Relaxed structures from a DFT study of a neutral N atom on P's site in clean InP(001)-2×4 with mixed dimers

They can include metastable forms and reference structures, such as a clean host or a free molecule. Learned potentials proposed many of the starting structures, and made any amorphous part.

A slab (H24In82NP81), relaxed in r2SCAN+rVV10 with the first 56 atoms held:
188
Lattice="16.6476 0 0 0 16.6476 0 0 0 27.5" pbc="T T F"
H 0.994 0 6
H 3.168 0 6
H 7.33 0 6
H 9.317 0 6
H 11.492 0 6
H 15.654 0 6
H 3.168 4.162 6
H 5.155 4.162 6
H 7.33 4.162 6
H 11.492 4.162 6
H 13.479 4.162 6
H 15.654 4.162 6
H 0.994 8.324 6
H 3.168 8.324 6
H 7.33 8.324 6
H 9.317 8.324 6
H 11.492 8.324 6
H 15.654 8.324 6
H 3.168 12.486 6
H 5.155 12.486 6
H 7.33 12.486 6
H 11.492 12.486 6
H 13.479 12.486 6
H 15.654 12.486 6
P 2.081 0 6.929
P 6.243 0 6.929
P 10.405 0 6.929
P 14.567 0 6.929
P 2.081 4.162 6.929
P 6.243 4.162 6.929
P 10.405 4.162 6.929
P 14.567 4.162 6.929
P 2.081 8.324 6.929
P 6.243 8.324 6.929
P 10.405 8.324 6.929
P 14.567 8.324 6.929
P 2.081 12.486 6.929
P 6.243 12.486 6.929
P 10.405 12.486 6.929
P 14.567 12.486 6.929
In 2.081 2.081 8.4
In 6.243 2.081 8.4
In 10.405 2.081 8.4
In 14.567 2.081 8.4
In 2.081 6.243 8.4
In 6.243 6.243 8.4
In 10.405 6.243 8.4
In 14.567 6.243 8.4
In 2.081 10.405 8.4
In 6.243 10.405 8.4
In 10.405 10.405 8.4
In 14.567 10.405 8.4
In 2.081 14.567 8.4
In 6.243 14.567 8.4
In 10.405 14.567 8.4
In 14.567 14.567 8.4
P 0.021 2.105 9.866
P 4.183 2.069 9.889
P 8.344 2.11 9.864
P 12.508 2.068 9.889
P 0.02 6.217 9.862
P 8.344 6.214 9.864
P 4.18 6.281 9.878
P 12.509 6.281 9.878
P 4.182 10.347 9.888
P 12.507 10.348 9.888
P 0.02 10.428 9.866
P 8.344 10.435 9.864
P 0.02 14.538 9.861
P 8.344 14.537 9.862
P 4.176 14.603 9.872
P 12.512 14.603 9.873
In 0.096 4.165 11.349
In 4.218 4.188 11.344
In 12.525 4.188 11.343
In 0.045 8.32 11.312
In 8.369 8.328 11.306
In 4.181 12.479 11.299
In 12.557 12.479 11.3
In 0.045 16.643 11.308
In 8.368 16.645 11.301
In 4.229 0.007 11.383
In 12.606 0.007 11.383
In 8.419 4.159 11.36
In 4.264 8.301 11.426
In 12.57 8.302 11.427
In 0.094 12.485 11.351
In 8.419 12.487 11.359
P 6.283 12.483 12.747
P 6.319 0.005 12.813
P 10.467 0.005 12.767
P 2.141 4.162 12.832
P 6.33 4.209 12.812
P 14.646 4.164 12.788
P 2.114 8.319 12.82
P 10.421 8.287 12.832
P 2.137 12.491 12.833
P 10.504 12.483 12.794
P 14.65 12.492 12.79
P 2.107 16.634 12.818
P 10.46 4.207 12.854
P 6.363 8.29 12.874
P 14.671 8.321 12.863
P 14.678 16.637 12.861
In 6.326 2.107 14.242
In 10.453 2.081 14.241
In 6.329 10.431 14.248
In 10.45 10.404 14.25
In 6.287 14.545 14.233
In 10.492 14.573 14.234
In 2.093 2.076 14.287
In 14.686 2.103 14.286
In 2.132 6.237 14.304
In 14.649 6.214 14.303
In 2.096 10.408 14.292
In 14.683 10.436 14.292
In 14.694 14.536 14.317
In 2.086 14.56 14.318
In 6.546 6.226 14.394
In 10.234 6.248 14.394
N 8.391 6.234 15.627
P 8.39 14.548 15.648
P 4.213 2.103 15.676
P 12.567 2.103 15.676
P 8.39 2.203 15.712
P 4.288 6.219 15.677
P 12.493 6.221 15.676
P 4.216 10.426 15.684
P 8.389 10.364 15.727
P 12.565 10.425 15.685
P 4.205 14.541 15.711
P 12.575 14.542 15.711
P 0.066 2.088 15.849
P 0.067 6.226 15.857
P 0.066 10.421 15.852
P 0.066 14.549 15.906
In 8.388 8.057 16.904
In 8.394 4.468 16.984
In 4.189 0.016 17.101
In 8.387 0.02 17.07
In 12.604 0.016 17.102
In 4.195 8.319 17.09
In 12.599 8.319 17.091
In 4.238 4.161 17.172
In 12.532 4.161 17.17
In 4.242 12.467 17.197
In 8.393 12.503 17.18
In 12.527 12.468 17.196
In 0.064 8.329 17.337
In 0.064 0.022 17.372
In 0.071 4.15 17.378
In 0.071 12.458 17.419
P 6.343 8.197 18.426
P 10.443 8.198 18.417
P 6.301 16.587 18.5
P 10.483 16.587 18.49
P 6.387 4.269 18.574
P 10.391 4.269 18.581
P 6.346 12.532 18.679
P 10.432 12.532 18.686
P 2.215 0.065 18.822
P 14.569 0.064 18.831
P 2.217 4.11 18.837
P 14.562 4.109 18.826
P 2.207 8.37 18.789
P 14.578 8.368 18.799
P 2.226 12.419 18.877
P 14.553 12.419 18.867
In 3.247 6.255 19.781
In 13.533 6.25 19.782
In 3.252 14.584 19.794
In 13.529 14.579 19.795
In 3.497 2.086 19.935
In 6.517 2.069 19.905
In 10.269 2.065 19.905
In 13.285 2.088 19.933
In 6.517 10.29 19.916
In 10.268 10.286 19.915
In 3.497 10.353 19.935
In 13.286 10.355 19.933
In 6.058 6.274 20.224
In 10.722 6.28 20.221
In 6.065 14.614 20.266
In 10.717 14.62 20.263
In 8.389 7.432 21.288
In 8.39 15.83 21.29
P 8.392 1.723 21.606
P 8.392 9.969 21.621

A slab (H24In82NP81), relaxed in r2SCAN+rVV10 with the first 56 atoms held:
188
Lattice="16.6476 0 0 0 16.6476 0 0 0 27.5" pbc="T T F"
H 0.994 0 6
H 3.168 0 6
H 7.33 0 6
H 9.317 0 6
H 11.492 0 6
H 15.654 0 6
H 3.168 4.162 6
H 5.155 4.162 6
H 7.33 4.162 6
H 11.492 4.162 6
H 13.479 4.162 6
H 15.654 4.162 6
H 0.994 8.324 6
H 3.168 8.324 6
H 7.33 8.324 6
H 9.317 8.324 6
H 11.492 8.324 6
H 15.654 8.324 6
H 3.168 12.486 6
H 5.155 12.486 6
H 7.33 12.486 6
H 11.492 12.486 6
H 13.479 12.486 6
H 15.654 12.486 6
P 2.081 0 6.929
P 6.243 0 6.929
P 10.405 0 6.929
P 14.567 0 6.929
P 2.081 4.162 6.929
P 6.243 4.162 6.929
P 10.405 4.162 6.929
P 14.567 4.162 6.929
P 2.081 8.324 6.929
P 6.243 8.324 6.929
P 10.405 8.324 6.929
P 14.567 8.324 6.929
P 2.081 12.486 6.929
P 6.243 12.486 6.929
P 10.405 12.486 6.929
P 14.567 12.486 6.929
In 2.081 2.081 8.4
In 6.243 2.081 8.4
In 10.405 2.081 8.4
In 14.567 2.081 8.4
In 2.081 6.243 8.4
In 6.243 6.243 8.4
In 10.405 6.243 8.4
In 14.567 6.243 8.4
In 2.081 10.405 8.4
In 6.243 10.405 8.4
In 10.405 10.405 8.4
In 14.567 10.405 8.4
In 2.081 14.567 8.4
In 6.243 14.567 8.4
In 10.405 14.567 8.4
In 14.567 14.567 8.4
P 4.174 2.042 9.87
P 12.514 2.046 9.873
P 0.028 2.126 9.881
P 8.337 2.132 9.881
P 0.024 6.217 9.868
P 8.341 6.214 9.869
P 4.177 6.28 9.874
P 12.512 6.28 9.873
P 0.028 10.405 9.881
P 4.175 10.369 9.87
P 8.338 10.413 9.881
P 12.514 10.368 9.872
P 0.02 14.537 9.863
P 8.344 14.536 9.864
P 4.176 14.602 9.872
P 12.511 14.603 9.872
In 0.043 0.001 11.304
In 8.367 0.004 11.299
In 4.185 4.155 11.302
In 12.557 4.164 11.304
In 0.077 8.297 11.35
In 8.342 8.299 11.343
In 0.094 12.477 11.347
In 4.181 12.484 11.304
In 12.554 12.484 11.304
In 4.23 -0.001 11.388
In 12.603 0.001 11.386
In 0.125 4.187 11.385
In 8.389 4.189 11.399
In 4.234 8.331 11.389
In 12.606 8.324 11.389
In 8.417 12.481 11.359
P 6.319 0.002 12.816
P 10.464 0.006 12.77
P 6.243 4.202 12.805
P 10.501 4.159 12.798
P 14.655 4.167 12.789
P 10.465 8.332 12.777
P 2.136 12.484 12.834
P 6.282 12.482 12.752
P 10.501 12.481 12.797
P 14.648 12.492 12.786
P 2.105 16.634 12.816
P 2.181 4.203 12.883
P 2.154 8.273 12.876
P 6.281 8.288 12.875
P 14.681 8.32 12.866
P 14.675 16.638 12.86
In 6.313 2.106 14.242
In 10.464 6.248 14.237
In 6.309 10.427 14.25
In 6.28 14.543 14.241
In 10.49 14.572 14.235
In 2.1 2.079 14.277
In 10.461 2.078 14.255
In 14.687 2.105 14.284
In 14.73 6.214 14.307
In 2.105 10.398 14.289
In 10.459 10.405 14.262
In 14.685 10.437 14.29
In 14.68 14.536 14.313
In 2.082 14.557 14.313
In 6.046 6.22 14.387
In 2.348 6.231 14.456
P 8.312 6.223 15.615
P 8.388 14.545 15.649
P 8.388 2.129 15.717
P 12.572 2.103 15.687
P 4.212 2.178 15.677
N 4.215 6.22 15.664
P 12.584 6.223 15.7
P 4.214 10.336 15.694
P 8.385 10.44 15.726
P 12.57 10.433 15.694
P 4.195 14.539 15.718
P 12.568 14.544 15.719
P 0.067 2.092 15.84
P 0.066 10.416 15.846
P 0.15 6.224 15.855
P 0.056 14.548 15.888
In 4.223 8.068 16.904
In 4.246 4.405 16.968
In 12.601 0.017 17.117
In 4.181 0.051 17.091
In 8.397 8.28 17.087
In 12.612 8.337 17.109
In 8.386 16.632 17.086
In 8.404 4.237 17.183
In 12.54 4.151 17.191
In 4.231 12.425 17.184
In 8.39 12.535 17.201
In 12.523 12.473 17.212
In 0.055 8.322 17.331
In 0.051 0.018 17.35
In 0.058 4.154 17.373
In 0.055 12.46 17.399
P 6.26 8.171 18.439
P 10.496 8.251 18.508
P 6.284 16.574 18.496
P 10.484 16.585 18.514
P 6.289 4.257 18.576
P 2.27 8.298 18.649
P 2.278 4.172 18.696
P 10.446 4.231 18.685
P 6.325 12.517 18.675
P 10.431 12.553 18.711
P 2.195 0.07 18.798
P 14.574 0.062 18.83
P 14.59 8.388 18.822
P 14.571 4.097 18.851
P 2.204 12.41 18.853
P 14.553 12.425 18.867
In 3.254 6.251 19.825
In 13.566 6.256 19.788
In 3.227 14.581 19.77
In 13.535 14.583 19.808
In 6.416 2.049 19.921
In 3.457 2.127 19.86
In 3.447 10.307 19.858
In 6.403 10.278 19.929
In 10.27 2.028 19.972
In 13.303 2.064 19.993
In 10.263 10.335 19.976
In 13.301 10.382 19.997
In 6.077 6.25 20.249
In 10.761 6.292 20.277
In 6.031 14.599 20.253
In 10.72 14.635 20.298
In 8.401 7.427 21.293
In 8.352 15.817 21.288
P 8.328 1.714 21.602
P 8.321 9.957 21.597

A slab (H24In82NP81), relaxed in r2SCAN+rVV10 with the first 56 atoms held:
188
Lattice="16.6476 0 0 0 16.6476 0 0 0 27.5" pbc="T T F"
H 0.994 0 6
H 3.168 0 6
H 7.33 0 6
H 9.317 0 6
H 11.492 0 6
H 15.654 0 6
H 3.168 4.162 6
H 5.155 4.162 6
H 7.33 4.162 6
H 11.492 4.162 6
H 13.479 4.162 6
H 15.654 4.162 6
H 0.994 8.324 6
H 3.168 8.324 6
H 7.33 8.324 6
H 9.317 8.324 6
H 11.492 8.324 6
H 15.654 8.324 6
H 3.168 12.486 6
H 5.155 12.486 6
H 7.33 12.486 6
H 11.492 12.486 6
H 13.479 12.486 6
H 15.654 12.486 6
P 2.081 0 6.929
P 6.243 0 6.929
P 10.405 0 6.929
P 14.567 0 6.929
P 2.081 4.162 6.929
P 6.243 4.162 6.929
P 10.405 4.162 6.929
P 14.567 4.162 6.929
P 2.081 8.324 6.929
P 6.243 8.324 6.929
P 10.405 8.324 6.929
P 14.567 8.324 6.929
P 2.081 12.486 6.929
P 6.243 12.486 6.929
P 10.405 12.486 6.929
P 14.567 12.486 6.929
In 2.081 2.081 8.4
In 6.243 2.081 8.4
In 10.405 2.081 8.4
In 14.567 2.081 8.4
In 2.081 6.243 8.4
In 6.243 6.243 8.4
In 10.405 6.243 8.4
In 14.567 6.243 8.4
In 2.081 10.405 8.4
In 6.243 10.405 8.4
In 10.405 10.405 8.4
In 14.567 10.405 8.4
In 2.081 14.567 8.4
In 6.243 14.567 8.4
In 10.405 14.567 8.4
In 14.567 14.567 8.4
P 0.021 2.105 9.866
P 4.169 2.063 9.886
P 8.344 2.111 9.866
P 12.522 2.066 9.888
P 0.02 6.216 9.864
P 8.344 6.215 9.864
P 4.174 6.28 9.877
P 12.515 6.28 9.879
P 0.021 10.427 9.866
P 4.168 10.351 9.886
P 8.344 10.434 9.866
P 12.521 10.352 9.887
P 0.02 14.539 9.861
P 8.344 14.537 9.862
P 4.177 14.603 9.873
P 12.511 14.603 9.873
In 4.155 4.183 11.337
In 12.587 4.184 11.341
In 0.045 8.323 11.316
In 8.369 8.321 11.308
In 0.095 12.485 11.349
In 4.183 12.481 11.302
In 12.556 12.481 11.303
In 0.045 16.643 11.308
In 8.369 16.646 11.304
In 4.232 0.005 11.386
In 12.604 0.006 11.385
In 0.095 4.158 11.354
In 8.419 4.166 11.362
In 4.201 8.305 11.423
In 12.633 8.305 11.42
In 8.419 12.488 11.361
P 6.321 0.003 12.819
P 10.465 0.003 12.773
P 6.28 4.155 12.751
P 10.508 4.155 12.798
P 14.69 4.213 12.845
P 6.314 8.335 12.82
P 10.472 8.335 12.775
P 2.138 12.492 12.832
P 6.285 12.486 12.752
P 10.501 12.486 12.798
P 14.65 12.493 12.788
P 2.109 16.636 12.817
P 2.1 4.21 12.885
P 2.071 8.274 12.874
P 14.714 8.278 12.914
P 14.676 16.638 12.86
In 6.248 6.222 14.228
In 10.532 6.248 14.229
In 6.291 14.545 14.244
In 10.489 14.572 14.244
In 2.083 2.083 14.274
In 6.316 2.102 14.257
In 10.463 2.075 14.258
In 14.696 2.109 14.275
In 2.082 10.403 14.279
In 6.317 10.436 14.258
In 10.464 10.409 14.259
In 14.698 10.43 14.277
In 14.695 14.537 14.317
In 2.086 14.561 14.318
In 1.866 6.236 14.466
In 14.917 6.217 14.465
P 8.39 6.223 15.62
P 4.204 2.102 15.679
P 8.389 2.122 15.728
P 12.576 2.101 15.679
P 4.129 6.217 15.686
P 12.653 6.216 15.685
P 4.205 10.429 15.681
P 12.577 10.427 15.681
P 8.39 10.45 15.73
P 4.207 14.54 15.717
P 8.39 14.546 15.672
P 12.574 14.541 15.715
P 0.066 2.176 15.84
N 0.068 6.23 15.808
P 0.066 10.33 15.846
P 0.066 14.551 15.896
In 4.187 0.016 17.107
In 12.607 0.015 17.108
In 0.065 8.059 17.12
In 4.189 8.325 17.089
In 8.387 8.29 17.083
In 12.605 8.324 17.089
In 8.388 16.632 17.115
In 4.235 4.156 17.179
In 8.393 4.229 17.189
In 12.536 4.156 17.176
In 0.071 4.421 17.155
In 4.234 12.464 17.202
In 8.393 12.533 17.226
In 12.534 12.464 17.198
In 0.064 0.063 17.342
In 0.071 12.417 17.387
P 6.29 8.235 18.503
P 10.495 8.235 18.492
P 6.282 16.581 18.534
P 10.503 16.581 18.523
P 6.333 4.231 18.672
P 10.446 4.23 18.678
P 14.625 4.164 18.743
P 2.144 8.322 18.706
P 14.642 8.317 18.715
P 6.326 12.534 18.71
P 10.453 12.534 18.716
P 2.197 0.068 18.801
P 14.588 0.064 18.81
P 2.153 4.166 18.753
P 14.571 12.417 18.843
P 2.208 12.418 18.855
In 3.221 6.26 19.753
In 13.558 6.254 19.754
In 3.221 14.585 19.791
In 13.56 14.578 19.792
In 3.407 2.123 19.932
In 13.375 2.123 19.926
In 3.41 10.318 19.933
In 13.374 10.318 19.925
In 6.486 2.037 19.973
In 10.304 2.032 19.972
In 6.489 10.313 19.973
In 10.304 10.307 19.972
In 6.025 6.284 20.28
In 10.755 6.288 20.275
In 6.035 14.612 20.293
In 10.745 14.617 20.29
In 8.391 7.429 21.309
In 8.39 15.793 21.319
P 8.394 1.686 21.646
P 8.395 9.967 21.646

A slab (H24In82NP81), relaxed in r2SCAN+rVV10 with the first 56 atoms held:
188
Lattice="16.6476 0 0 0 16.6476 0 0 0 27.5" pbc="T T F"
H 0.994 0 6
H 3.168 0 6
H 7.33 0 6
H 9.317 0 6
H 11.492 0 6
H 15.654 0 6
H 3.168 4.162 6
H 5.155 4.162 6
H 7.33 4.162 6
H 11.492 4.162 6
H 13.479 4.162 6
H 15.654 4.162 6
H 0.994 8.324 6
H 3.168 8.324 6
H 7.33 8.324 6
H 9.317 8.324 6
H 11.492 8.324 6
H 15.654 8.324 6
H 3.168 12.486 6
H 5.155 12.486 6
H 7.33 12.486 6
H 11.492 12.486 6
H 13.479 12.486 6
H 15.654 12.486 6
P 2.081 0 6.929
P 6.243 0 6.929
P 10.405 0 6.929
P 14.567 0 6.929
P 2.081 4.162 6.929
P 6.243 4.162 6.929
P 10.405 4.162 6.929
P 14.567 4.162 6.929
P 2.081 8.324 6.929
P 6.243 8.324 6.929
P 10.405 8.324 6.929
P 14.567 8.324 6.929
P 2.081 12.486 6.929
P 6.243 12.486 6.929
P 10.405 12.486 6.929
P 14.567 12.486 6.929
In 2.081 2.081 8.4
In 6.243 2.081 8.4
In 10.405 2.081 8.4
In 14.567 2.081 8.4
In 2.081 6.243 8.4
In 6.243 6.243 8.4
In 10.405 6.243 8.4
In 14.567 6.243 8.4
In 2.081 10.405 8.4
In 6.243 10.405 8.4
In 10.405 10.405 8.4
In 14.567 10.405 8.4
In 2.081 14.567 8.4
In 6.243 14.567 8.4
In 10.405 14.567 8.4
In 14.567 14.567 8.4
P 4.174 2.047 9.868
P 12.514 2.046 9.869
P 0.02 2.106 9.862
P 8.344 2.114 9.862
P 0.023 6.214 9.859
P 4.199 6.32 9.9
P 8.324 6.257 9.89
P 12.51 6.274 9.869
P 4.197 10.328 9.899
P 0.023 10.431 9.862
P 8.324 10.392 9.892
P 12.512 10.374 9.868
P 0.02 14.538 9.859
P 8.344 14.535 9.86
P 4.176 14.601 9.869
P 12.512 14.602 9.87
In 8.366 -0.001 11.297
In 0.099 4.162 11.348
In 4.189 4.175 11.282
In 8.412 4.178 11.34
In 12.553 4.16 11.303
In 0.093 8.32 11.301
In 0.099 12.487 11.348
In 4.189 12.472 11.282
In 8.413 12.474 11.34
In 12.553 12.487 11.303
In 0.046 16.644 11.304
In 4.231 0.001 11.383
In 12.604 0.002 11.381
In 8.135 8.323 11.439
In 12.561 8.325 11.374
In 4.465 8.326 11.502
P 6.283 4.252 12.732
N 6.314 8.327 12.75
P 10.386 8.33 12.743
P 6.283 12.391 12.732
P 6.319 0.005 12.812
P 10.466 0.006 12.763
P 2.144 4.174 12.823
P 10.496 4.169 12.786
P 14.65 4.168 12.781
P 2.197 8.315 12.788
P 14.678 8.316 12.825
P 2.144 12.482 12.823
P 10.497 12.475 12.786
P 14.65 12.49 12.781
P 2.108 16.638 12.812
P 14.677 16.639 12.854
In 6.295 6.489 14.016
In 6.319 10.16 14.029
In 10.463 2.086 14.235
In 6.317 2.155 14.214
In 10.491 6.266 14.223
In 10.461 10.386 14.238
In 6.288 14.496 14.199
In 10.494 14.566 14.219
In 2.091 2.087 14.272
In 14.687 2.108 14.276
In 14.69 6.224 14.291
In 2.101 6.255 14.298
In 2.1 10.387 14.272
In 14.688 10.42 14.264
In 14.688 14.535 14.304
In 2.091 14.554 14.299
P 4.269 6.275 15.612
P 8.336 6.28 15.554
P 4.268 10.369 15.587
P 8.332 10.387 15.619
P 8.384 14.537 15.62
P 4.217 2.112 15.656
P 8.382 2.133 15.69
P 12.57 2.105 15.672
P 12.575 6.226 15.695
P 12.573 10.417 15.666
P 4.216 14.531 15.685
P 12.572 14.54 15.702
P 0.065 2.091 15.837
P 0.068 10.406 15.827
P 0.069 6.235 15.865
P 0.066 14.549 15.877
In 4.2 0.014 17.075
In 12.6 0.015 17.094
In 4.284 4.192 17.117
In 8.36 4.258 17.121
In 4.19 8.337 17.085
In 8.389 8.302 17.076
In 12.603 8.337 17.104
In 4.284 12.418 17.119
In 8.361 12.487 17.118
In 8.374 16.627 17.059
In 12.527 4.151 17.178
In 12.529 12.457 17.178
In 0.06 0.015 17.347
In 0.063 8.338 17.347
In 0.07 4.147 17.373
In 0.071 12.454 17.375
P 6.293 8.253 18.508
P 10.485 8.254 18.498
P 6.293 16.579 18.497
P 10.476 16.584 18.478
P 10.411 4.233 18.637
P 10.411 12.509 18.635
P 6.343 4.23 18.658
P 6.344 12.517 18.657
P 2.213 0.057 18.783
P 14.571 0.056 18.815
P 2.251 4.123 18.778
P 14.563 4.102 18.834
P 2.212 8.384 18.791
P 14.578 8.38 18.818
P 2.25 12.395 18.781
P 14.563 12.417 18.836
In 3.245 14.56 19.729
In 3.245 6.261 19.775
In 13.538 6.25 19.783
In 13.525 14.569 19.765
In 10.278 2.026 19.947
In 3.473 2.075 19.926
In 6.476 2.023 19.964
In 13.298 2.068 19.951
In 6.492 10.331 19.987
In 10.297 10.332 19.984
In 3.478 10.378 19.969
In 13.31 10.385 19.97
In 10.724 6.28 20.249
In 6.043 14.596 20.242
In 10.705 14.594 20.213
In 6.05 6.287 20.266
In 8.392 7.448 21.31
In 8.381 15.776 21.278
P 8.384 1.666 21.63
P 8.396 9.984 21.66

A slab (H24In82NP81), relaxed in r2SCAN+rVV10 with the first 56 atoms held:
188
Lattice="16.6476 0 0 0 16.6476 0 0 0 27.5" pbc="T T F"
H 0.994 0 6
H 3.168 0 6
H 7.33 0 6
H 9.317 0 6
H 11.492 0 6
H 15.654 0 6
H 3.168 4.162 6
H 5.155 4.162 6
H 7.33 4.162 6
H 11.492 4.162 6
H 13.479 4.162 6
H 15.654 4.162 6
H 0.994 8.324 6
H 3.168 8.324 6
H 7.33 8.324 6
H 9.317 8.324 6
H 11.492 8.324 6
H 15.654 8.324 6
H 3.168 12.486 6
H 5.155 12.486 6
H 7.33 12.486 6
H 11.492 12.486 6
H 13.479 12.486 6
H 15.654 12.486 6
P 2.081 0 6.929
P 6.243 0 6.929
P 10.405 0 6.929
P 14.567 0 6.929
P 2.081 4.162 6.929
P 6.243 4.162 6.929
P 10.405 4.162 6.929
P 14.567 4.162 6.929
P 2.081 8.324 6.929
P 6.243 8.324 6.929
P 10.405 8.324 6.929
P 14.567 8.324 6.929
P 2.081 12.486 6.929
P 6.243 12.486 6.929
P 10.405 12.486 6.929
P 14.567 12.486 6.929
In 2.081 2.081 8.4
In 6.243 2.081 8.4
In 10.405 2.081 8.4
In 14.567 2.081 8.4
In 2.081 6.243 8.4
In 6.243 6.243 8.4
In 10.405 6.243 8.4
In 14.567 6.243 8.4
In 2.081 10.405 8.4
In 6.243 10.405 8.4
In 10.405 10.405 8.4
In 14.567 10.405 8.4
In 2.081 14.567 8.4
In 6.243 14.567 8.4
In 10.405 14.567 8.4
In 14.567 14.567 8.4
P 4.174 2.046 9.869
P 12.514 2.046 9.868
P 0.02 2.107 9.862
P 8.344 2.111 9.862
P 8.341 6.21 9.86
P 0.046 6.27 9.898
P 4.153 6.32 9.901
P 12.515 6.275 9.87
P 4.151 10.327 9.899
P 0.046 10.374 9.9
P 8.341 10.439 9.861
P 12.516 10.373 9.869
P 0.02 14.537 9.859
P 8.344 14.537 9.861
P 4.176 14.601 9.87
P 12.512 14.603 9.87
In 8.366 -0.001 11.298
In 0.101 4.177 11.325
In 4.173 4.174 11.281
In 12.559 4.159 11.303
In 8.318 8.323 11.293
In 0.102 12.47 11.325
In 4.173 12.471 11.282
In 12.559 12.488 11.303
In 0.046 16.644 11.305
In 4.228 0.001 11.385
In 12.604 0.002 11.381
In 8.414 4.162 11.36
In 12.656 8.325 11.373
In 8.413 12.489 11.36
In 0.29 8.32 11.462
In 3.986 8.324 11.52
P 6.275 4.167 12.739
P 10.469 8.33 12.731
P 6.275 12.474 12.739
P 6.319 0.006 12.811
P 10.465 0.007 12.764
P 10.503 4.16 12.788
P 14.657 4.175 12.776
P 2.135 4.256 12.815
N 2.116 8.318 12.778
P 6.227 8.331 12.784
P 14.761 8.316 12.841
P 2.136 12.398 12.817
P 10.502 12.482 12.789
P 14.657 12.483 12.775
P 2.106 16.639 12.817
P 14.675 16.64 12.854
In 2.1 6.498 14.095
In 2.099 10.146 14.076
In 6.318 2.114 14.238
In 10.462 2.081 14.246
In 6.286 6.238 14.219
In 10.494 6.261 14.212
In 6.314 10.413 14.239
In 10.463 10.391 14.231
In 6.287 14.538 14.22
In 10.491 14.572 14.227
In 2.09 2.13 14.256
In 14.685 2.114 14.269
In 14.694 6.225 14.3
In 14.691 10.42 14.274
In 2.088 14.511 14.281
In 14.687 14.529 14.294
P 8.392 6.233 15.627
P 4.156 6.269 15.62
P 4.158 10.373 15.596
P 8.389 14.545 15.638
P 4.202 2.111 15.66
P 8.389 2.127 15.711
P 12.572 2.103 15.674
P 12.574 6.226 15.693
P 8.391 10.437 15.701
P 12.571 10.416 15.666
P 4.2 14.53 15.687
P 12.574 14.539 15.7
P 0.069 2.102 15.823
P 0.127 6.283 15.787
P 0.124 10.363 15.754
P 0.069 14.541 15.861
In 4.177 0.011 17.077
In 12.607 0.011 17.096
In 4.199 4.187 17.127
In 4.192 8.335 17.09
In 8.388 8.301 17.089
In 12.603 8.336 17.104
In 4.196 12.421 17.128
In 8.388 16.627 17.081
In 8.389 4.226 17.182
In 12.53 4.151 17.178
In 8.389 12.529 17.181
In 12.526 12.458 17.178
In 0.069 0.016 17.327
In 0.099 4.187 17.32
In 0.06 8.34 17.325
In 0.098 12.422 17.322
P 6.289 8.253 18.506
P 10.492 8.256 18.506
P 6.281 16.58 18.487
P 10.495 16.578 18.498
P 6.307 4.232 18.634
P 6.306 12.504 18.63
P 10.439 4.224 18.68
P 10.436 12.533 18.682
P 2.201 0.057 18.791
P 14.59 0.057 18.8
P 2.212 4.122 18.823
P 14.588 4.12 18.798
P 2.201 8.384 18.793
P 14.586 8.384 18.808
P 2.211 12.402 18.827
P 14.584 12.398 18.799
In 3.237 6.268 19.787
In 13.556 6.251 19.777
In 3.235 14.568 19.751
In 13.57 14.558 19.755
In 3.455 2.071 19.946
In 6.461 2.026 19.952
In 10.297 2.015 19.969
In 13.337 2.078 19.953
In 6.475 10.334 19.988
In 10.304 10.334 19.992
In 3.461 10.372 19.982
In 13.326 10.387 19.973
In 6.047 14.586 20.215
In 6.05 6.279 20.256
In 10.745 6.291 20.268
In 10.752 14.608 20.257
In 8.393 7.45 21.308
In 8.386 15.771 21.274
P 8.372 1.664 21.62
P 8.386 9.989 21.653
